Relaxed structures: Pm-3m YMg(100) on P63/mcm Ta5N6(10-10)

4 cells of YMg(100) on 1 of Ta5N6(10-10), with [011] along [1-210]; the film is strained by −3.3% and −3.8% in the plane and +5.0% along its normal. The learned potential PET-MAD placed the film on the substrate, for up to three pairs of terminations. DFT then relaxed up to 6 Å on each side of the interface, with the rest of the substrate held and the rest of the film rigid, and the same atoms of each slab alone.

The interface (16 Mg, 36 N, 30 Ta and 16 Y atoms), relaxed in r2SCAN+rVV10:
98
Lattice="5.175 0 0 0 10.404 0 0 0 40.96" pbc="T T F"
N 0.755 1.296 6.593
Ta 4.464 2.599 6.639
N 0.753 3.904 6.597
N 4.422 6.496 6.599
Ta 0.707 7.8 6.645
N 4.42 9.104 6.601
Ta 0.002 0.002 7.827
Ta 5.173 5.198 7.83
N 3.481 1.267 7.982
Ta 1.764 2.6 7.959
N 3.478 3.93 7.984
N 1.696 6.47 7.985
Ta 3.412 7.803 7.962
N 1.696 9.133 7.987
Ta 2.588 0.004 9.498
N 0.917 1.269 9.477
N 0.918 3.928 9.475
Ta 2.589 5.204 9.496
N 4.258 6.473 9.477
N 4.256 9.13 9.475
Ta 4.379 2.598 9.564
Ta 0.797 7.801 9.566
N 3.441 1.254 10.993
Ta 1.708 2.6 10.996
N 3.442 3.945 10.99
N 1.736 6.459 10.991
Ta 3.468 7.803 10.998
N 1.734 9.145 10.99
Ta 4.337 2.601 12.444
Ta 0.838 7.803 12.444
Ta 2.587 0 12.487
N 0.881 1.263 12.519
N 0.881 3.939 12.519
Ta 2.587 5.202 12.487
N 4.294 6.465 12.519
N 4.294 9.141 12.519
N 3.47 1.252 13.94
N 3.469 3.95 13.94
N 1.705 6.453 13.939
N 1.705 9.152 13.94
Ta 0 0 14.021
Ta 1.747 2.601 14.02
Ta 5.174 5.202 14.02
Ta 3.427 7.803 14.02
Ta 4.274 2.601 15.441
Ta 0.9 7.803 15.441
N 0.826 1.258 15.482
N 0.826 3.944 15.482
N 4.349 6.46 15.482
N 4.349 9.146 15.482
N 3.482 1.274 16.946
N 3.481 3.929 16.946
N 1.693 6.476 16.946
N 1.693 9.13 16.946
Ta 0 0.001 17.029
Ta 1.796 2.602 16.974
Ta 0 5.202 17.028
Ta 3.379 7.803 16.973
Ta 2.587 0 18.393
Ta 4.465 2.602 18.389
Ta 2.587 5.202 18.393
Ta 0.71 7.803 18.389
N 0.938 1.244 18.541
N 0.938 3.959 18.542
N 4.237 6.446 18.541
N 4.237 9.161 18.541
Y 2.167 2.602 20.259
Y 3.008 7.804 20.259
Y 0 0.001 20.351
Y 0 5.203 20.351
Mg 2.587 0.001 22.332
Mg 2.588 5.203 22.332
Mg 4.932 2.602 22.357
Mg 0.243 7.804 22.357
Y 0 0.001 24.36
Y 2.498 2.602 24.366
Y 0 5.203 24.36
Y 2.677 7.804 24.366
Mg 2.587 0.001 26.371
Mg 0 2.602 26.371
Mg 2.587 5.203 26.371
Mg 0 7.804 26.371
Y 0 0.001 28.367
Y 2.587 2.602 28.367
Y 0 5.203 28.367
Y 2.587 7.804 28.367
Mg 2.59 0.001 30.344
Mg 0.002 2.602 30.344
Mg 2.59 5.203 30.344
Mg 0.002 7.804 30.344
Y 0.001 -0.001 32.344
Y 2.589 2.6 32.344
Y 0.001 5.202 32.344
Y 2.589 7.803 32.344
Mg 2.59 0 34.382
Mg 0.003 2.602 34.382
Mg 2.59 5.202 34.382
Mg 0.003 7.803 34.382

The strained slab of Pm-3m YMg(100) alone (16 Mg and 16 Y atoms), relaxed in r2SCAN+rVV10:
32
Lattice="5.175 0 0 0 10.404 0 0 0 28" pbc="T T F"
Y 5.173 0.005 7.087
Y 2.585 2.607 7.087
Y 5.173 5.208 7.087
Y 2.586 7.808 7.088
Mg 2.585 0.006 8.981
Mg 5.172 2.606 8.98
Mg 2.585 5.207 8.981
Mg 5.173 7.808 8.982
Y 5.173 0.006 10.932
Y 2.585 2.607 10.933
Y 5.172 5.207 10.932
Y 2.586 7.808 10.932
Mg 2.585 0.005 12.942
Mg 5.172 2.606 12.942
Mg 2.585 5.207 12.942
Mg 5.172 7.808 12.942
Y 5.172 0.005 14.937
Y 2.585 2.606 14.937
Y 5.172 5.207 14.937
Y 2.585 7.808 14.937
Mg 2.587 0.005 16.914
Mg 5.174 2.606 16.914
Mg 2.587 5.207 16.914
Mg 5.174 7.808 16.914
Y 5.173 0.004 18.914
Y 2.586 2.605 18.914
Y 5.173 5.206 18.914
Y 2.586 7.807 18.914
Mg 2.587 0.005 20.952
Mg 0 2.606 20.952
Mg 2.587 5.207 20.952
Mg 0 7.808 20.952

The interface (16 Mg, 36 N, 30 Ta and 16 Y atoms), relaxed in r2SCAN+rVV10:
98
Lattice="5.175 0 0 0 10.404 0 0 0 40.96" pbc="T T F"
N 3.532 1.222 6.591
N 3.536 3.979 6.59
N 1.65 6.424 6.595
N 1.645 9.18 6.592
Ta 2.013 2.604 6.691
Ta 3.166 7.8 6.694
Ta 0.002 0.001 6.762
Ta 0.005 5.198 6.754
N 0.881 1.255 8.058
Ta 4.394 2.602 8.093
N 0.877 3.95 8.067
Ta 2.592 5.195 8.072
N 4.299 6.455 8.058
Ta 0.782 7.803 8.093
N 4.298 9.146 8.062
Ta 2.593 10.402 8.075
N 3.427 1.274 9.602
Ta 1.699 2.6 9.606
N 3.428 3.926 9.603
N 1.753 6.478 9.602
Ta 3.479 7.8 9.611
N 1.751 9.126 9.602
Ta 4.342 2.6 11.035
Ta 0.834 7.804 11.036
Ta 2.588 0.001 11.068
N 0.884 1.262 11.107
N 0.882 3.938 11.107
Ta 2.583 5.202 11.07
N 4.293 6.462 11.111
N 4.293 9.142 11.108
N 3.469 1.263 12.541
N 3.469 3.939 12.541
N 1.706 6.465 12.541
N 1.706 9.141 12.541
Ta 0 0 12.573
Ta 1.75 2.601 12.616
Ta 0 5.202 12.573
Ta 3.425 7.803 12.616
N 0.822 1.254 14.06
Ta 4.272 2.601 14.065
N 0.822 3.947 14.06
N 4.353 6.457 14.06
Ta 0.903 7.803 14.065
N 4.353 9.149 14.06
Ta 1.769 2.6 15.485
Ta 3.406 7.803 15.486
Ta 0 0 15.599
N 3.486 1.263 15.602
N 3.486 3.938 15.602
Ta 0 5.202 15.599
N 1.689 6.465 15.602
N 1.689 9.14 15.602
N 0.896 1.254 17.017
N 0.896 3.947 17.017
N 4.279 6.456 17.017
N 4.279 9.149 17.017
Ta 4.372 2.601 17.108
Ta 0.803 7.803 17.108
Ta 2.587 -0.001 17.172
Ta 2.587 5.202 17.172
Ta 1.785 2.6 18.422
Ta 3.39 7.803 18.423
N 3.421 1.248 18.579
N 3.421 3.953 18.579
N 1.754 6.45 18.58
N 1.754 9.155 18.58
Y 4.663 2.6 20.221
Y 0.512 7.802 20.221
Y 2.587 0 20.314
Y 2.587 5.201 20.314
Mg 2.277 2.6 22.295
Mg 2.898 7.802 22.294
Mg 5.174 5.201 22.39
Mg 5.174 10.402 22.39
Y 5.059 2.6 24.384
Y 2.586 5.201 24.378
Y 0.114 7.802 24.384
Y 2.586 10.402 24.378
Mg 2.586 2.6 26.382
Mg 5.174 5.201 26.382
Mg 2.586 7.802 26.382
Mg 5.174 10.403 26.382
Y 5.174 2.6 28.378
Y 2.586 5.201 28.378
Y 5.174 7.802 28.378
Y 2.586 10.403 28.378
Mg 2.588 2.599 30.354
Mg 0.001 5.2 30.354
Mg 2.588 7.801 30.354
Mg 0.001 10.402 30.354
Y 0 2.598 32.354
Y 2.587 5.199 32.354
Y 0 7.8 32.354
Y 2.587 10.401 32.354
Mg 2.589 2.599 34.393
Mg 0.002 5.2 34.393
Mg 2.589 7.801 34.393
Mg 0.002 10.402 34.393

The interface (16 Mg, 36 N, 30 Ta and 16 Y atoms), relaxed in r2SCAN+rVV10:
98
Lattice="5.175 0 0 0 10.404 0 0 0 43.2" pbc="T T F"
N 0.916 3.616 7.438
N 4.46 6.543 7.441
Ta 0.77 7.78 7.544
Ta 0.068 4.936 8.474
N 3.521 1.212 8.806
Ta 1.974 2.66 8.778
N 1.685 6.419 8.798
Ta 3.436 7.754 8.838
N 1.752 9.134 8.769
N 3.523 3.985 8.943
Ta 5.083 10.299 8.927
N 0.9 1.29 10.162
N 0.954 3.916 10.194
Ta 2.525 10.389 10.241
Ta 2.63 5.287 10.323
N 4.285 6.474 10.317
N 4.3 9.145 10.319
Ta 4.375 2.572 10.366
Ta 0.823 7.768 10.402
N 3.407 1.244 11.809
Ta 1.705 2.599 11.799
N 3.424 3.941 11.807
N 1.722 6.466 11.84
Ta 3.478 7.809 11.835
N 1.746 9.142 11.822
Ta 2.587 0 13.303
N 0.881 1.263 13.335
Ta 4.337 2.601 13.26
N 0.881 3.939 13.335
Ta 2.587 5.202 13.303
N 4.294 6.465 13.335
Ta 0.838 7.803 13.26
N 4.294 9.141 13.335
Ta 0 0 14.797
N 3.469 1.263 14.764
Ta 1.75 2.601 14.839
N 3.469 3.939 14.764
Ta 0 5.202 14.797
N 1.706 6.465 14.764
Ta 3.425 7.803 14.839
N 1.706 9.141 14.764
N 0.82 1.257 16.278
Ta 4.268 2.606 16.277
N 0.813 3.957 16.276
N 4.359 6.461 16.291
Ta 0.91 7.803 16.282
N 4.361 9.145 16.3
Ta 1.748 2.607 17.707
N 3.478 1.268 17.778
N 3.479 3.942 17.779
N 1.73 6.472 17.802
Ta 3.411 7.803 17.789
N 1.721 9.131 17.796
Ta 0.03 10.4 17.817
Ta 0.023 5.25 17.862
N 0.863 3.975 19.243
N 0.838 1.241 19.267
Ta 4.319 2.638 19.252
Ta 2.661 5.197 19.299
Ta 0.781 7.784 19.273
N 4.279 9.186 19.337
Ta 2.604 0.051 19.367
N 4.315 6.446 19.4
Ta 1.685 2.593 20.595
N 1.727 9.196 20.602
N 3.407 1.34 20.77
Y 3.179 7.713 21.204
Y 0.338 5.321 21.283
Y 0.049 10.368 21.356
Y 3.882 2.895 22.401
Mg 1.168 2.673 23.744
Mg 2.923 5.528 23.718
Mg 0.484 7.855 23.658
Mg 2.926 0.006 23.767
Y 0.446 0.121 25.717
Y 0.462 5.267 25.739
Y 3.044 7.933 25.819
Y 3.231 2.699 25.957
Mg 3.101 0.103 27.815
Mg 0.513 2.704 27.815
Mg 3.101 5.305 27.815
Mg 0.513 7.906 27.815
Y 0.513 0.103 29.811
Y 3.101 2.704 29.811
Y 0.513 5.305 29.811
Y 3.101 7.906 29.811
Mg 3.103 0.103 31.787
Mg 0.515 2.704 31.787
Mg 3.103 5.305 31.787
Mg 0.515 7.906 31.787
Y 0.514 0.101 33.788
Y 3.102 2.702 33.788
Y 0.514 5.303 33.788
Y 3.102 7.904 33.788
Mg 3.103 0.102 35.826
Mg 0.516 2.703 35.826
Mg 3.103 5.304 35.826
Mg 0.516 7.905 35.826
